Relaxed point defects in In3GaSb4 (P-43m)

Each is one defect in a periodic cell, named by the atoms that it adds and removes. Nearby atoms may have rearranged, and its site needn't be the most stable one. Unless it was free, the lattice is the bulk crystal's, which may come from another functional.

One interstitial Ga atom (Ga13In36Sb48, charge +1), relaxed in r2SCAN+rVV10:
97
Lattice="6.4177 12.8353 6.4177 6.4177 6.4177 -12.8353 -6.4177 12.8353 -6.4177" pbc="T T T"
Sb 1.496 20.753 -17.749
In 3.211 12.834 -16.034
In 3.203 19.193 -16.031
Sb 4.872 14.381 -14.375
Sb 1.528 17.695 -14.362
Sb 4.916 20.744 -14.325
Ga 0.003 12.828 -12.829
Ga 6.414 12.831 -12.83
In 3.214 16.031 -12.826
Ga -0.011 19.239 -12.818
Ga 6.471 19.19 -12.777
In 3.216 22.456 -12.765
Ga 6.429 25.669 -12.814
Sb 4.85 11.303 -11.296
Sb 1.543 14.382 -11.29
Sb 7.951 14.392 -11.295
Sb -1.562 17.702 -11.283
Sb 4.859 17.695 -11.27
Sb 1.53 20.788 -11.275
Sb 7.97 20.816 -11.278
Sb 4.882 24.141 -11.265
Sb 7.969 27.223 -11.278
In 6.355 9.623 -9.618
In 3.2 12.84 -9.614
In 0.002 16.04 -9.631
In 6.417 16.036 -9.605
In 9.624 19.244 -9.622
In 3.223 19.258 -9.614
In 0.008 22.475 -9.616
In 6.423 22.456 -9.608
In 3.207 25.679 -9.609
In 6.41 28.863 -9.618
Sb 1.54 11.288 -7.965
Sb -1.535 14.365 -7.974
Sb 4.85 14.394 -7.954
Sb 1.563 17.694 -7.979
Sb 7.964 17.71 -7.96
Sb 4.878 20.8 -7.953
Sb 11.278 20.807 -7.97
Sb 1.549 24.132 -7.958
Sb 7.966 24.132 -7.962
Sb 4.857 7.949 -7.944
Sb 7.924 11.332 -7.915
Sb 4.873 27.216 -7.949
In -3.211 16.039 -6.481
Ga 12.785 19.186 -6.464
Ga 0.059 19.301 -6.474
Ga -0.002 6.411 -6.41
In 3.197 9.625 -6.409
Ga 0 12.822 -6.413
Ga 6.365 12.88 -6.355
In 9.615 16.039 -6.407
In 3.212 16.054 -6.399
Ga 6.42 19.246 -6.411
In 3.224 22.471 -6.422
In 9.616 22.452 -6.417
Sb 1.534 7.969 -4.871
Sb -1.542 11.279 -4.873
Sb 4.854 11.28 -4.852
Sb 1.549 14.371 -4.88
Sb 4.873 17.715 -4.862
Sb 11.273 17.695 -4.853
Sb -1.499 17.752 -4.913
Sb 1.567 20.814 -4.875
Sb 7.956 20.802 -4.872
Sb 4.876 24.129 -4.866
Sb 7.959 14.397 -4.846
In 3.207 6.426 -3.213
In 0 9.617 -3.196
In 3.213 12.842 -3.19
Ga -3.207 16.047 -3.219
In 0.058 16.04 -3.192
In 6.41 16.053 -3.188
In 3.22 19.263 -3.204
In 9.611 19.251 -3.205
In 0.007 22.457 -3.217
In 6.415 22.455 -3.205
In 3.205 25.669 -3.222
Sb 1.528 4.886 -1.564
Sb 4.869 7.979 -1.564
Sb 1.561 11.277 -1.553
Sb 1.561 24.114 -1.561
Sb 4.878 14.383 -1.536
Sb 1.561 17.727 -1.53
Sb 7.964 17.713 -1.536
Sb -1.522 20.813 -1.521
Sb 4.878 20.802 -1.537
In 3.221 9.621 0.008
Ga 6.417 12.826 0.007
In 3.219 16.037 0.008
In 9.621 16.036 0.002
In 3.21 22.451 0.003
Sb 7.956 14.384 1.541
Sb 4.869 11.291 1.553
Sb 4.864 17.714 1.551
In 3.219 6.48 3.22
In 6.409 16.033 3.201
